Relaxed structures: Ba2YO3F

In Ba2YO3F, every Y atom was replaced by Sc, La or Lu. Each began in the structure of Ba2YO3F, and the atoms and the lattice relaxed within its symmetry.

Ba2YO3F (P4/nmm), relaxed in SOGGA (VASP):
{"group": "P4/nmm", "origin": 2, "cell": {"a": 4.327, "c": 13.475}, "sites": [["Ba", "2c", 0.25, 0.25, 0.6201], ["Ba", "2c", 0.25, 0.25, 0.8976], ["F", "2c", 0.25, 0.25, 0.4261], ["O", "2c", 0.25, 0.25, 0.08], ["O", "4f", 0.25, 0.75, 0.2648], ["Y", "2c", 0.25, 0.25, 0.2404]]}

Ba2ScO3F (P4/nmm), relaxed in r2SCAN (our DFT code):
{"group": "P4/nmm", "origin": 2, "cell": {"a": 4.137, "c": 13.693}, "sites": [["Ba", "2c", 0.25, 0.25, 0.6208], ["Ba", "2c", 0.25, 0.25, 0.8963], ["F", "2c", 0.25, 0.25, 0.4209], ["O", "2c", 0.25, 0.25, 0.0894], ["O", "4f", 0.25, 0.75, 0.2568], ["Sc", "2c", 0.25, 0.25, 0.2352]]}

Ba2LaO3F (P4/nmm), unstable to distortion according to a learned potential, relaxed in r2SCAN (our DFT code):
{"group": "P4/nmm", "origin": 2, "cell": {"a": 4.559, "c": 13.955}, "sites": [["Ba", "2c", 0.25, 0.25, 0.618], ["Ba", "2c", 0.25, 0.25, 0.9006], ["F", "2c", 0.25, 0.25, 0.4333], ["La", "2c", 0.25, 0.25, 0.2414], ["O", "2c", 0.25, 0.25, 0.0716], ["O", "4f", 0.25, 0.75, 0.2727]]}

Ba2LuO3F (P4/nmm), relaxed in PBEsol (our DFT code):
{"group": "P4/nmm", "origin": 2, "cell": {"a": 4.264, "c": 13.52}, "sites": [["Ba", "2c", 0.25, 0.25, 0.6202], ["Ba", "2c", 0.25, 0.25, 0.8974], ["F", "2c", 0.25, 0.25, 0.4247], ["Lu", "2c", 0.25, 0.25, 0.2385], ["O", "2c", 0.25, 0.25, 0.0827], ["O", "4f", 0.25, 0.75, 0.2622]]}

Ba2LuO3F (P4/nmm), relaxed in SOGGA (VASP):
{"group": "P4/nmm", "origin": 2, "cell": {"a": 4.263, "c": 13.471}, "sites": [["Ba", "2c", 0.25, 0.25, 0.6203], ["Ba", "2c", 0.25, 0.25, 0.897], ["F", "2c", 0.25, 0.25, 0.4246], ["Lu", "2c", 0.25, 0.25, 0.2387], ["O", "2c", 0.25, 0.25, 0.0822], ["O", "4f", 0.25, 0.75, 0.2626]]}

Ba2ScO3F (P4/nmm), held on the lattice of Ba2YO3F, relaxed in r2SCAN (our DFT code):
{"group": "P4/nmm", "origin": 2, "cell": {"a": 4.367, "c": 13.662}, "sites": [["Ba", "2c", 0.25, 0.25, 0.626], ["Ba", "2c", 0.25, 0.25, 0.895], ["F", "2c", 0.25, 0.25, 0.4187], ["O", "2c", 0.25, 0.25, 0.0903], ["O", "4f", 0.25, 0.75, 0.254], ["Sc", "2c", 0.25, 0.25, 0.235]]}
